Relaxed structures from a DFT study of interstitial H in amorphous In-Ga-Zn oxide (In:Ga:Zn = 1:3:6)

They can include metastable forms and reference structures, such as a clean host or a free molecule. Learned potentials proposed many of the starting structures, and made any amorphous part.

A periodic cell (Ga21HIn7O84Zn42, charge +1), relaxed in r2SCAN:
155
Lattice="12.5287 0 0 0 12.5287 0 0 0 12.5287" pbc="T T T"
Zn 9.293 4.337 0.029
O 10.461 5.972 0.048
O 4.9 4.196 0.084
O 1.635 5.109 0.15
O 4.64 12.042 0.187
Zn 11.676 1.831 0.25
In 8.463 8.863 0.522
Zn 3.562 5.57 0.561
Ga 9.406 12.182 0.599
O 6.509 1.894 0.837
O 7.366 5.143 0.853
O 10.518 3.181 0.953
O 3.217 9.392 0.997
O 6.614 9.698 1.021
O 9.699 10.441 1.24
Zn 4.96 8.577 1.322
Ga 6.318 3.64 1.374
O 0.165 10.043 1.485
Zn 4.95 0.775 1.662
O 0.233 0.94 1.661
Zn 1.902 2.125 1.655
Zn 1.479 8.487 1.669
O 0.094 6.641 1.791
Zn 1.135 11.739 1.826
Ga 1.234 5.225 2.046
Zn 10.691 6.74 2.009
O 8.785 7.539 2.048
O 9.388 0.638 2.124
O 2.952 5.807 2.356
Ga 11.146 10.183 2.477
O 3.311 1.18 2.554
O 0.982 3.546 2.643
Zn 7.961 5.852 2.591
Ga 9.999 3.403 2.681
Zn 7.024 10.767 2.678
O 6.449 12.504 2.657
Ga 7.769 1.236 2.817
O 8.114 3.108 2.755
O 5.226 3.521 2.803
Zn 11.234 0.79 2.962
O 9.9 5.226 3.047
O 4.982 7.961 3.12
O 10.976 8.558 3.305
Ga 3.492 7.016 3.612
O 1.976 8.123 3.589
O 1.981 11.382 3.609
O 11.367 11.553 3.665
Zn 9.066 8.51 3.82
O 10.983 2.454 3.952
O 7.583 9.676 4.038
Ga 2.767 0.463 4.12
Ga 5.281 4.597 4.197
O 6.999 5.395 4.205
Zn 0.077 8.06 4.407
Zn 5.784 9.045 4.476
Zn 2.554 9.736 4.624
O 7.836 1.398 4.697
In 0.606 3.052 4.655
Zn 7.671 3.409 4.76
O 1.202 1.096 4.92
Zn 10.051 5.674 4.938
O 4.28 5.917 4.886
Zn 0.32 11.687 4.905
O 11.748 6.595 5.315
O 4.074 0.47 5.411
O 1.615 4.793 5.386
O 9.028 7.344 5.379
O 0.704 9.664 5.431
O 4.303 9.989 5.365
Zn 7.168 6.705 5.637
O 5.706 3.38 5.679
O 9.133 4.125 5.814
Zn 10.351 2.55 5.904
Ga 8.014 0.312 6.143
Ga 5.076 1.732 6.239
O 11.922 3.624 6.309
Ga 0.116 5.358 6.344
O 6.39 8.384 6.254
Zn 3.002 5.746 6.36
O 8.652 11.153 6.445
Zn 4.711 11.501 6.497
Zn 7.909 9.464 6.663
O 3.018 7.613 6.762
O 9.578 1.067 6.907
Zn 10.227 7.725 6.87
O 12.37 11.775 6.947
O 6.332 0.506 6.976
Zn 4.588 8.594 7.031
Ga 0.246 9.902 7.184
Zn 10.362 11.611 7.3
Zn 5.78 4.438 7.416
O 7.151 5.819 7.368
O 11.069 9.342 7.54
O 3.886 4.726 7.835
In 8.985 4.694 7.839
O 10.601 6.019 7.769
O 4.305 1.927 7.948
O 0.794 6.141 7.873
Zn 0.663 0.657 7.984
O 8.669 8.467 8.236
O 4.332 10.646 8.178
O 1.309 2.503 8.278
Ga 3.022 3.16 8.448
Zn 2.076 7.612 8.425
O 7.096 3.397 8.499
O 1.35 9.441 8.524
Zn 6.152 1.595 8.825
Zn 9.383 1.575 8.799
O 10.118 3.318 8.924
Ga 11.932 6.114 9.045
In 7.172 7.21 8.981
O 5.356 8.14 8.964
H 2.917 0.524 9.087
O 11.519 0.855 9.146
Zn 2.581 10.679 9.17
O 9.691 11.304 9.278
O 2.133 0.059 9.432
In 12.069 2.953 9.417
In 10.274 9.204 9.567
Ga 5.134 9.812 9.638
O 7.828 0.983 9.741
Zn 4.024 5.64 9.675
O 8.494 5.681 9.826
Zn 7.946 11.61 9.969
Ga 7.272 4.244 10.132
O 2.682 6.857 10.073
O 3.214 3.715 10.243
O 5.918 5.537 10.232
O 11.383 7.414 10.234
O 12.446 4.868 10.344
Ga 11.064 12.076 10.357
O 6.535 10.519 10.488
O 11.752 10.409 10.61
O 5.589 1.914 10.723
O 3.602 9.913 10.765
Zn 9.653 6.672 10.995
O 8.841 8.451 11.104
O 0.33 2.199 11.255
Zn 1.688 0.764 11.374
Zn 1.553 3.723 11.377
O 8.07 3.274 11.452
Zn 3.039 8.051 11.512
Ga 7.234 1.571 11.607
Ga 4.255 2.808 11.561
O 10.677 0.297 11.982
In 0.011 6.42 11.999
Zn 0.367 9.955 12.011
Zn 6.036 5.916 12.148
O 7.868 12.335 12.117
O 1.151 8.167 12.202
Zn 6.263 11.188 12.297
O 1.65 11.592 12.303
O 2.775 2.086 12.381
Ga 3.335 10.84 12.422
O 4.616 7.148 12.514

A periodic cell (Ga21HIn7O84Zn42, charge +1), relaxed in HSE06:
155
Lattice="12.5287 0 0 0 12.5287 0 0 0 12.5287" pbc="T T T"
Zn 9.291 4.321 0.023
O 10.457 5.958 0.027
O 4.884 4.197 0.07
O 1.617 5.105 0.142
O 4.644 12.009 0.213
Zn 11.675 1.827 0.251
In 8.479 8.875 0.542
Zn 3.551 5.565 0.561
Ga 9.398 12.192 0.606
O 6.466 1.907 0.802
O 7.351 5.129 0.855
O 10.509 3.172 0.959
O 3.208 9.368 0.964
O 6.628 9.693 1.012
Zn 4.96 8.571 1.312
O 9.689 10.456 1.259
Ga 6.295 3.636 1.362
O 0.157 10.046 1.482
Zn 4.966 0.766 1.665
O 0.246 0.945 1.656
Zn 1.919 2.127 1.666
Zn 1.465 8.479 1.659
O 0.076 6.626 1.771
Zn 1.131 11.736 1.827
Ga 1.221 5.224 2.032
Zn 10.679 6.715 1.998
O 8.788 7.534 2.041
O 9.401 0.638 2.132
O 2.925 5.828 2.341
Ga 11.147 10.188 2.481
O 3.325 1.178 2.562
Zn 7.961 5.839 2.583
Ga 9.992 3.396 2.682
O 0.996 3.555 2.656
Zn 7.039 10.768 2.661
O 6.483 12.515 2.657
O 8.112 3.088 2.763
O 5.212 3.55 2.79
Ga 7.802 1.224 2.864
Zn 11.252 0.794 2.96
O 9.887 5.214 3.049
O 4.962 7.981 3.116
O 10.973 8.572 3.308
Ga 3.484 7.022 3.595
O 1.968 8.125 3.584
O 1.985 11.387 3.613
O 11.384 11.558 3.658
Zn 9.065 8.505 3.822
O 10.983 2.455 3.945
O 7.578 9.673 4.026
Ga 2.768 0.466 4.118
Ga 5.282 4.603 4.194
O 6.995 5.396 4.205
Zn 0.066 8.065 4.416
Zn 5.781 9.045 4.479
Zn 2.547 9.735 4.616
O 7.856 1.402 4.725
In 0.617 3.052 4.655
Zn 7.671 3.42 4.761
O 1.206 1.105 4.906
Zn 10.075 5.668 4.944
O 4.268 5.919 4.856
Zn 0.324 11.685 4.911
O 11.79 6.549 5.278
O 4.069 0.476 5.413
O 1.65 4.74 5.429
O 9.049 7.34 5.383
O 0.699 9.666 5.443
O 4.296 9.984 5.37
Zn 7.194 6.702 5.64
O 5.698 3.377 5.669
O 9.134 4.124 5.824
Zn 10.351 2.549 5.893
Ga 8.015 0.324 6.172
Ga 5.068 1.735 6.239
O 6.396 8.377 6.248
O 11.924 3.627 6.282
Ga 0.146 5.343 6.338
Zn 3.03 5.74 6.359
O 8.634 11.162 6.462
Zn 4.685 11.502 6.493
Zn 7.892 9.474 6.687
O 3.035 7.596 6.78
O 9.582 1.069 6.922
Zn 10.186 7.733 6.914
O 6.33 0.528 6.981
Zn 4.593 8.595 7.031
O 12.363 11.777 6.954
Ga 0.234 9.909 7.189
Zn 10.352 11.612 7.311
Zn 5.789 4.423 7.411
O 7.162 5.808 7.366
O 11.062 9.345 7.558
O 3.897 4.714 7.839
In 8.993 4.69 7.839
O 10.587 6.021 7.765
O 4.289 1.931 7.938
O 0.776 6.147 7.87
Zn 0.649 0.658 8.007
O 4.339 10.65 8.18
O 1.295 2.511 8.295
O 8.663 8.471 8.257
Ga 3.012 3.16 8.444
Zn 2.062 7.614 8.424
O 7.106 3.399 8.5
O 1.353 9.453 8.511
Zn 6.151 1.599 8.822
Zn 9.39 1.589 8.809
O 10.132 3.331 8.925
Ga 11.919 6.111 9.036
In 7.169 7.196 8.957
O 5.388 8.158 8.959
H 2.909 0.525 9.083
O 11.513 0.861 9.172
Zn 2.591 10.678 9.166
O 9.695 11.301 9.292
O 2.132 0.06 9.429
In 12.068 2.955 9.438
In 10.283 9.213 9.583
Ga 5.141 9.818 9.635
O 7.832 0.994 9.745
Zn 4.021 5.631 9.667
O 8.489 5.694 9.819
Zn 7.95 11.627 9.976
Ga 7.278 4.254 10.121
O 2.704 6.87 10.066
O 3.213 3.708 10.236
O 5.924 5.536 10.224
O 11.378 7.413 10.219
O 12.436 4.873 10.335
Ga 11.06 12.075 10.368
O 6.535 10.537 10.476
O 11.754 10.415 10.613
O 5.575 1.901 10.71
O 3.612 9.918 10.758
Zn 9.651 6.694 10.989
O 8.884 8.485 11.14
O 0.33 2.202 11.259
Zn 1.695 0.764 11.378
O 8.058 3.278 11.44
Zn 1.563 3.716 11.377
Zn 3.033 8.052 11.516
Ga 7.219 1.581 11.597
Ga 4.258 2.805 11.551
O 10.674 0.287 11.992
In 12.527 6.408 11.991
Zn 0.369 9.95 12.012
Zn 6.024 5.903 12.14
O 7.868 12.352 12.122
O 1.129 8.15 12.193
Zn 6.272 11.185 12.288
O 1.66 11.587 12.303
O 2.779 2.091 12.375
Ga 3.336 10.83 12.417
O 4.615 7.136 12.518

A periodic cell (Ga21HIn7O84Zn42, charge +1), relaxed in r2SCAN:
155
Lattice="12.5287 0 0 0 12.5287 0 0 0 12.5287" pbc="T T T"
O 10.483 5.947 0.036
O 4.865 4.204 0.071
O 1.642 5.153 0.084
O 4.66 12.092 0.103
Zn 11.713 1.82 0.245
Zn 3.559 5.614 0.508
In 8.43 8.862 0.51
Ga 9.402 12.183 0.595
O 7.328 5.148 0.833
O 6.537 1.905 0.852
O 10.524 3.15 0.963
O 6.598 9.71 1.023
O 3.252 9.532 1.161
O 9.684 10.434 1.212
Ga 6.271 3.659 1.345
Zn 4.939 8.591 1.353
O 0.176 10.063 1.524
Zn 4.941 0.769 1.612
Zn 1.901 2.103 1.612
O 0.209 0.959 1.739
Zn 1.544 8.552 1.67
O 0.085 6.675 1.764
Zn 1.142 11.766 1.865
Ga 1.249 5.28 1.967
Zn 10.676 6.736 1.977
O 8.772 7.534 2.03
O 9.353 0.631 2.126
O 2.957 5.849 2.306
Ga 11.116 10.164 2.442
O 3.262 1.059 2.507
O 0.995 3.585 2.526
Zn 7.942 5.85 2.562
Ga 9.982 3.405 2.675
Zn 6.989 10.777 2.686
O 6.404 12.509 2.65
Ga 7.724 1.251 2.785
O 8.114 3.118 2.774
O 5.207 3.493 2.793
Zn 11.175 0.776 2.972
O 9.904 5.23 3.039
O 4.986 7.932 3.141
O 10.953 8.549 3.284
Ga 3.483 7 3.624
O 1.976 8.132 3.596
O 11.273 11.527 3.668
Zn 9.041 8.509 3.805
O 1.821 11.476 3.802
O 11.001 2.471 3.949
O 7.558 9.677 4.031
Ga 2.843 0.44 4.138
Ga 5.304 4.584 4.179
O 6.997 5.417 4.187
Zn 0.07 7.998 4.342
In 0.499 3.317 4.504
Zn 5.756 9.053 4.491
O 7.813 1.365 4.676
Zn 2.535 9.691 4.725
Zn 7.69 3.387 4.767
Zn 9.958 5.703 4.926
O 4.252 5.861 4.871
Zn 0.155 11.388 4.932
O 1.505 1.526 5.04
O 1.505 5.037 5.252
O 11.623 6.681 5.349
O 4.294 10.05 5.339
O 4.095 0.471 5.445
O 8.966 7.386 5.396
O 0.683 9.529 5.495
O 5.769 3.374 5.647
Zn 7.109 6.716 5.638
O 9.134 4.124 5.813
H 1.707 1.645 5.982
Zn 10.38 2.573 5.954
Ga 8.062 0.257 6.095
Ga 5.187 1.71 6.198
O 11.934 3.7 6.257
Ga 0.046 5.464 6.348
O 6.362 8.406 6.277
Zn 2.973 5.743 6.351
O 8.716 11.108 6.417
Zn 4.784 11.497 6.538
Zn 7.941 9.425 6.646
O 3.041 7.625 6.726
Zn 10.26 7.718 6.845
O 6.374 0.424 6.936
O 9.601 1.045 6.872
O 12.398 11.728 6.923
Zn 4.579 8.635 7.085
Ga 0.275 9.846 7.264
Zn 10.388 11.599 7.327
Zn 5.752 4.405 7.417
O 7.117 5.808 7.356
O 11.092 9.31 7.598
O 3.837 4.678 7.795
In 8.965 4.69 7.844
O 10.599 6.006 7.778
O 4.449 1.991 7.892
O 0.777 6.205 7.86
O 1.324 2.439 8.138
Zn 0.721 0.458 8.208
O 8.67 8.444 8.242
O 4.368 10.557 8.17
Ga 3.039 3.045 8.433
Zn 2.114 7.619 8.407
O 7.127 3.395 8.482
O 1.445 9.448 8.552
Zn 9.404 1.55 8.783
Zn 6.173 1.591 8.827
O 10.168 3.287 8.819
In 7.164 7.192 8.972
O 5.339 8.091 9.027
O 11.464 0.819 9.139
Ga 11.932 6.096 9.051
Zn 2.617 10.797 9.204
In 12.113 2.91 9.349
O 9.694 11.278 9.289
O 1.979 12.514 9.543
Zn 3.995 5.573 9.631
In 10.254 9.18 9.592
O 7.835 0.974 9.723
Ga 5.14 9.778 9.674
O 8.475 5.657 9.827
Zn 7.941 11.604 9.947
O 2.661 6.798 10.048
Ga 7.247 4.21 10.137
O 3.192 3.663 10.208
O 5.888 5.49 10.224
O 12.456 4.832 10.307
O 11.393 7.39 10.257
Ga 11.069 12.048 10.382
O 6.563 10.487 10.489
O 5.644 2.01 10.724
O 11.721 10.371 10.666
O 3.627 9.898 10.818
Zn 9.643 6.638 10.996
O 8.826 8.41 11.107
O 0.325 2.197 11.231
Zn 1.738 0.739 11.278
Zn 1.524 3.729 11.346
O 8.117 3.262 11.436
Zn 3.058 8.043 11.419
Ga 4.236 2.802 11.543
Ga 7.258 1.578 11.612
O 10.694 0.287 12.002
In 0.034 6.478 11.968
Zn 0.422 10.011 12.027
Zn 6.016 5.94 12.119
O 7.87 12.345 12.109
O 1.224 8.212 12.211
Zn 6.268 11.185 12.282
O 2.77 2.076 12.374
O 1.664 11.62 12.403
Zn 9.346 4.307 12.52
O 4.611 7.201 12.493
Ga 3.347 10.866 12.451

A periodic cell (Ga21HIn7O84Zn42, charge +1), relaxed in HSE06:
155
Lattice="12.5287 0 0 0 12.5287 0 0 0 12.5287" pbc="T T T"
O 10.476 5.928 0.012
O 4.838 4.204 0.059
O 1.619 5.149 0.076
O 4.665 12.065 0.131
Zn 11.714 1.809 0.242
Zn 3.539 5.613 0.504
In 8.448 8.873 0.528
Ga 9.396 12.192 0.6
O 6.506 1.92 0.829
O 7.294 5.143 0.839
O 10.525 3.138 0.97
O 6.612 9.703 1.012
O 3.248 9.517 1.141
O 9.675 10.448 1.232
Ga 6.238 3.66 1.329
Zn 4.939 8.584 1.347
O 0.168 10.067 1.522
Zn 4.959 0.763 1.62
Zn 1.918 2.106 1.618
O 0.222 0.962 1.733
O 0.061 6.657 1.744
Zn 1.538 8.552 1.663
Zn 1.137 11.764 1.861
Ga 1.233 5.278 1.952
Zn 10.662 6.711 1.963
O 8.777 7.528 2.021
O 9.366 0.634 2.13
O 2.926 5.872 2.29
Ga 11.117 10.172 2.447
O 3.277 1.067 2.517
O 1.005 3.592 2.537
Zn 7.939 5.835 2.551
Ga 9.981 3.398 2.677
Zn 7.006 10.777 2.666
O 6.438 12.519 2.653
Ga 7.754 1.245 2.824
O 8.123 3.101 2.787
O 5.198 3.513 2.787
Zn 11.191 0.781 2.968
O 9.895 5.219 3.043
O 4.966 7.948 3.143
O 10.95 8.566 3.289
Ga 3.473 7.003 3.609
O 1.967 8.134 3.595
O 11.292 11.535 3.664
Zn 9.038 8.504 3.804
O 1.828 11.489 3.807
O 11.011 2.475 3.945
O 7.552 9.674 4.016
Ga 2.845 0.45 4.139
Ga 5.306 4.588 4.176
O 6.994 5.417 4.188
Zn 0.057 8.015 4.355
In 0.507 3.325 4.504
Zn 5.756 9.054 4.496
O 7.832 1.366 4.699
Zn 2.534 9.697 4.712
Zn 7.689 3.395 4.77
O 4.236 5.855 4.842
Zn 9.968 5.698 4.931
Zn 0.161 11.386 4.939
O 1.513 1.543 5.036
O 1.513 5.02 5.266
O 4.292 10.048 5.345
O 4.091 0.478 5.447
O 11.634 6.671 5.354
O 8.98 7.387 5.4
O 0.685 9.538 5.505
O 5.763 3.368 5.639
Zn 7.131 6.713 5.644
O 9.133 4.123 5.826
Zn 10.379 2.574 5.942
H 1.708 1.658 5.976
Ga 8.062 0.263 6.118
Ga 5.183 1.711 6.199
O 11.932 3.708 6.236
Ga 0.061 5.459 6.347
Zn 2.99 5.74 6.345
O 6.372 8.402 6.275
O 8.707 11.114 6.428
Zn 4.773 11.5 6.537
O 3.062 7.609 6.747
Zn 7.95 9.42 6.663
O 6.37 0.434 6.936
O 9.601 1.05 6.886
Zn 10.271 7.705 6.857
O 12.389 11.727 6.929
Zn 4.588 8.639 7.087
Ga 0.268 9.853 7.27
Zn 10.38 11.61 7.336
Zn 5.758 4.39 7.413
O 7.126 5.794 7.356
O 11.097 9.299 7.612
O 3.841 4.666 7.791
In 8.971 4.684 7.85
O 10.587 5.999 7.79
O 4.441 1.996 7.883
O 0.76 6.209 7.86
O 1.313 2.445 8.147
Zn 0.713 0.462 8.22
O 4.38 10.556 8.174
O 8.676 8.441 8.26
Ga 3.032 3.044 8.427
Zn 2.101 7.622 8.406
O 7.133 3.396 8.487
O 1.449 9.459 8.54
Zn 6.165 1.595 8.831
Zn 9.402 1.562 8.792
O 10.175 3.295 8.83
In 7.168 7.184 8.943
Ga 11.925 6.088 9.05
O 5.372 8.101 9.029
O 11.46 0.819 9.156
Zn 2.63 10.796 9.201
O 9.697 11.272 9.297
In 12.109 2.904 9.361
O 1.983 12.511 9.537
Zn 3.99 5.565 9.618
In 10.265 9.182 9.598
O 7.832 0.981 9.728
Ga 5.149 9.779 9.674
O 8.465 5.671 9.825
O 2.677 6.806 10.042
Zn 7.947 11.616 9.952
Ga 7.25 4.222 10.13
O 3.186 3.655 10.198
O 5.886 5.481 10.219
O 12.45 4.825 10.297
O 11.396 7.383 10.254
Ga 11.065 12.042 10.387
O 6.562 10.503 10.48
O 5.626 1.994 10.72
O 11.721 10.373 10.665
O 3.638 9.899 10.815
Zn 9.639 6.661 10.989
O 8.87 8.444 11.14
O 0.321 2.196 11.228
Zn 1.743 0.735 11.273
Zn 1.523 3.726 11.337
O 8.104 3.266 11.428
Zn 3.053 8.045 11.42
Ga 4.228 2.8 11.532
Ga 7.241 1.586 11.609
O 10.691 0.273 12.007
In 0.02 6.471 11.965
Zn 0.423 10.005 12.027
Zn 5.995 5.931 12.111
O 7.869 12.361 12.116
O 1.207 8.197 12.207
Zn 6.276 11.182 12.273
O 2.767 2.079 12.365
Ga 3.349 10.858 12.448
O 1.672 11.612 12.399
Zn 9.365 4.278 12.498
O 4.6 7.193 12.496

A periodic cell (Ga21HIn7O84Zn42, charge -1), relaxed in r2SCAN:
155
Lattice="12.5287 0 0 0 12.5287 0 0 0 12.5287" pbc="T T T"
Zn 9.318 4.314 0.02
O 10.455 5.948 0.023
O 4.822 4.361 0.068
O 1.615 5.12 0.118
O 4.691 11.994 0.086
Zn 11.689 1.8 0.294
O 6.01 2.048 0.48
Zn 3.51 5.721 0.486
In 8.47 8.851 0.5
Ga 9.359 12.217 0.655
O 7.35 5.092 0.848
O 6.616 9.736 0.88
O 10.466 3.113 0.993
O 3.196 9.385 0.979
Zn 4.972 8.63 1.275
O 9.662 10.446 1.251
Ga 6.184 3.675 1.356
O 0.135 10.043 1.491
Zn 4.917 0.739 1.568
Zn 1.947 2.068 1.646
O 0.241 0.927 1.714
O 0.07 6.637 1.746
Zn 1.456 8.507 1.661
Zn 1.182 11.716 1.865
Ga 1.229 5.243 2.006
Zn 10.679 6.69 1.999
O 8.793 7.529 2.025
O 9.409 0.572 2.251
O 2.921 5.908 2.297
O 3.273 0.99 2.505
Ga 11.124 10.161 2.487
Zn 6.994 10.796 2.521
O 6.465 0.037 2.558
O 1.055 3.551 2.62
Zn 7.94 5.853 2.559
Ga 9.901 3.334 2.705
O 8.018 2.981 2.818
O 5.116 3.615 2.785
Zn 11.268 0.721 3.013
Ga 7.829 1.121 3.043
O 9.84 5.17 3.011
O 4.974 8.058 3.089
O 10.96 8.535 3.32
Ga 3.496 7.088 3.566
O 1.958 8.15 3.596
O 1.988 11.272 3.642
O 11.364 11.487 3.717
Zn 9.035 8.527 3.807
O 7.555 9.713 3.896
O 10.939 2.406 3.96
Ga 2.811 0.338 4.142
Ga 5.289 4.664 4.204
O 6.991 5.474 4.166
Zn 0.06 8.035 4.426
In 0.542 2.898 4.529
Zn 5.76 9.172 4.457
Zn 2.572 9.691 4.738
O 1.153 0.967 4.813
O 7.795 1.295 4.87
Zn 7.586 3.337 4.874
Zn 10.081 5.643 4.908
O 4.261 6.008 4.854
O 11.918 6.336 5.036
Zn 0.329 11.602 4.953
O 4.15 0.511 5.395
O 9.078 7.326 5.351
O 4.331 10.121 5.393
O 1.787 4.763 5.473
O 0.691 9.588 5.51
O 5.71 3.457 5.617
Zn 7.165 6.75 5.614
H 2.322 3.973 5.772
O 9.144 4.087 5.781
Ga 4.03 2.321 5.937
Zn 10.368 2.535 5.987
Ga 8.083 0.164 6.247
O 12.018 3.572 6.2
O 6.398 8.445 6.203
Ga 0.133 5.305 6.345
O 8.866 11.022 6.297
Zn 3.211 5.913 6.488
Zn 4.838 11.704 6.606
Zn 7.902 9.483 6.673
O 3.03 7.755 6.787
O 9.635 1.002 6.947
Zn 10.095 7.762 6.94
Zn 4.596 8.79 7.033
O 12.424 11.734 7.019
O 7.126 5.841 7.325
Ga 0.264 9.856 7.275
Zn 10.459 11.585 7.312
Zn 5.788 4.381 7.368
O 6.649 12.449 7.434
O 10.633 5.999 7.625
O 11.089 9.267 7.619
O 4.402 1.987 7.818
In 8.964 4.696 7.819
O 0.786 6.198 7.814
O 3.91 4.739 7.898
O 4.297 10.613 8.146
Zn 0.726 0.568 8.203
O 8.613 8.437 8.243
O 1.307 2.529 8.325
O 7.216 3.392 8.369
Ga 3.067 3.06 8.52
Zn 2.11 7.644 8.473
Zn 6.195 1.613 8.576
O 1.375 9.443 8.621
O 10.244 3.326 8.745
Zn 9.458 1.598 8.841
Ga 11.902 6.138 8.979
In 7.121 7.137 9.007
O 5.359 8.154 8.959
Zn 7.671 11.694 9.142
O 11.452 0.866 9.245
Zn 2.57 10.823 9.173
O 9.606 11.29 9.199
In 12.119 2.955 9.495
O 1.968 0.015 9.55
In 10.171 9.21 9.603
Ga 5.119 9.827 9.622
O 7.876 1.006 9.74
Zn 4.003 5.567 9.738
O 8.469 5.595 9.784
Ga 7.15 4.083 10.103
O 2.67 6.821 10.103
O 5.93 5.522 10.209
O 11.309 7.406 10.181
O 3.271 3.668 10.288
O 12.397 4.923 10.297
O 6.582 10.635 10.279
Ga 10.907 12.066 10.388
O 5.795 2.39 10.467
O 11.566 10.397 10.725
O 3.616 9.906 10.764
Zn 9.619 6.587 10.95
O 8.757 8.354 11.09
Zn 1.752 0.738 11.293
O 0.357 2.231 11.347
O 8.167 3.263 11.419
Ga 7.269 1.603 11.499
Zn 1.696 3.626 11.475
Zn 3.015 8.095 11.481
Ga 4.43 2.794 11.654
In 0.002 6.421 11.934
O 10.627 0.308 12.032
Zn 0.348 10.01 12.008
Zn 6.055 5.937 12.122
Zn 6.351 11.228 12.091
O 1.114 8.191 12.17
O 7.786 12.518 12.313
O 2.873 2.053 12.382
Ga 3.336 10.838 12.403
O 1.653 11.593 12.382
O 4.665 7.227 12.453

A periodic cell (Ga21HIn7O84Zn42, charge -1), relaxed in HSE06:
155
Lattice="12.5287 0 0 0 12.5287 0 0 0 12.5287" pbc="T T T"
Zn 9.328 4.295 0.015
O 4.799 4.356 0.046
O 10.452 5.933 0.004
O 1.598 5.109 0.115
O 4.691 11.974 0.111
Zn 11.684 1.795 0.286
O 5.998 2.057 0.475
Zn 3.496 5.714 0.487
In 8.481 8.866 0.516
Ga 9.352 12.228 0.659
O 7.324 5.089 0.847
O 6.628 9.729 0.883
O 10.465 3.106 1.005
O 3.189 9.373 0.956
Ga 6.143 3.689 1.328
Zn 4.968 8.627 1.272
O 9.656 10.46 1.259
O 0.127 10.039 1.482
Zn 4.931 0.732 1.578
O 0.247 0.929 1.702
Zn 1.955 2.065 1.651
O 0.055 6.616 1.734
Zn 1.451 8.502 1.651
Zn 1.17 11.71 1.856
Ga 1.22 5.234 1.998
Zn 10.669 6.672 1.984
O 8.797 7.525 2.013
O 9.417 0.576 2.252
O 2.895 5.924 2.285
O 3.288 1.006 2.515
Zn 7.942 5.838 2.548
Ga 11.125 10.167 2.481
Zn 7.003 10.795 2.522
O 6.488 0.041 2.562
O 1.062 3.554 2.634
Ga 9.911 3.333 2.716
O 5.115 3.647 2.774
O 8.045 2.975 2.853
Zn 11.279 0.728 3.009
O 9.843 5.167 3.019
Ga 7.846 1.121 3.058
O 4.944 8.078 3.091
O 10.957 8.55 3.315
Ga 3.485 7.086 3.556
O 1.952 8.151 3.593
O 1.993 11.281 3.631
O 11.379 11.491 3.701
Zn 9.036 8.519 3.803
O 7.548 9.7 3.891
O 10.957 2.41 3.961
Ga 2.808 0.344 4.137
Ga 5.303 4.67 4.205
O 6.989 5.495 4.16
Zn 0.054 8.049 4.427
In 0.56 2.898 4.534
Zn 5.758 9.158 4.467
Zn 2.575 9.702 4.717
O 1.146 0.968 4.794
O 4.252 6.004 4.831
O 7.801 1.278 4.881
Zn 7.594 3.323 4.882
Zn 10.074 5.648 4.917
Zn 0.329 11.6 4.951
O 11.901 6.366 5.072
O 4.126 0.514 5.404
O 9.081 7.34 5.363
O 4.33 10.12 5.397
O 1.782 4.79 5.464
O 0.696 9.599 5.515
O 5.721 3.461 5.604
Zn 7.179 6.746 5.624
H 2.315 3.999 5.746
O 9.146 4.084 5.799
Ga 3.998 2.334 5.924
Zn 10.379 2.539 5.978
O 12.031 3.583 6.182
O 6.401 8.439 6.21
Ga 8.087 0.162 6.262
Ga 0.141 5.314 6.34
O 8.858 11.021 6.307
Zn 3.228 5.906 6.476
Zn 4.834 11.709 6.602
Zn 7.915 9.467 6.683
O 3.05 7.736 6.811
O 9.639 1.005 6.949
Zn 10.109 7.747 6.958
Zn 4.596 8.796 7.038
O 12.417 11.734 7.021
O 7.134 5.823 7.326
Ga 0.26 9.865 7.275
Zn 10.453 11.585 7.317
Zn 5.791 4.356 7.362
O 6.655 12.454 7.443
O 10.619 5.987 7.644
O 11.094 9.264 7.629
O 4.399 1.998 7.808
In 8.966 4.685 7.83
O 0.77 6.194 7.821
O 3.914 4.732 7.893
O 4.314 10.609 8.149
Zn 0.719 0.566 8.216
O 1.297 2.533 8.337
O 8.622 8.429 8.259
O 7.221 3.391 8.379
Ga 3.061 3.061 8.507
Zn 2.095 7.642 8.473
Zn 6.186 1.611 8.579
O 1.38 9.451 8.606
Zn 9.466 1.6 8.84
O 10.25 3.33 8.761
Ga 11.894 6.129 8.984
In 7.125 7.123 8.979
O 5.395 8.164 8.974
Zn 2.585 10.819 9.166
O 9.609 11.287 9.206
Zn 7.676 11.708 9.162
O 11.45 0.866 9.259
O 1.973 0.009 9.544
In 12.118 2.955 9.501
In 10.182 9.213 9.607
Ga 5.13 9.83 9.625
Zn 4.001 5.557 9.725
O 7.885 1.016 9.751
O 8.462 5.605 9.786
Ga 7.154 4.09 10.1
O 2.688 6.827 10.099
O 5.933 5.515 10.203
O 11.311 7.404 10.177
O 3.267 3.657 10.275
O 12.391 4.92 10.299
O 6.574 10.653 10.287
Ga 10.904 12.062 10.391
O 5.788 2.373 10.469
O 11.566 10.399 10.721
O 3.627 9.91 10.761
Zn 9.617 6.612 10.945
O 8.798 8.388 11.121
Zn 1.75 0.731 11.286
O 0.351 2.231 11.34
O 8.151 3.27 11.421
Ga 7.262 1.61 11.498
Zn 1.698 3.619 11.469
Zn 3.015 8.098 11.478
Ga 4.42 2.786 11.638
In 12.522 6.406 11.934
O 10.618 0.299 12.031
Zn 0.349 9.996 12.002
Zn 6.037 5.935 12.108
Zn 6.356 11.23 12.102
O 1.101 8.17 12.164
O 7.782 0.006 12.323
O 2.869 2.052 12.371
Ga 3.335 10.833 12.398
O 1.658 11.583 12.375
O 4.656 7.217 12.463
